Relaxed crystal structures

Ti8ON4 (R-3m), relaxed in r2SCAN:
{"group": "R-3m", "cell": {"a": 5.993, "c": 14.377}, "sites": [["Ti", "6c", 0, 0, 0.2454], ["Ti", "18h", 0.5, 0.5, 0.2467], ["O", "3a", 0, 0, 0], ["N", "3b", 0, 0, 0.5], ["N", "9d", 0.5, 0, 0.5]]}
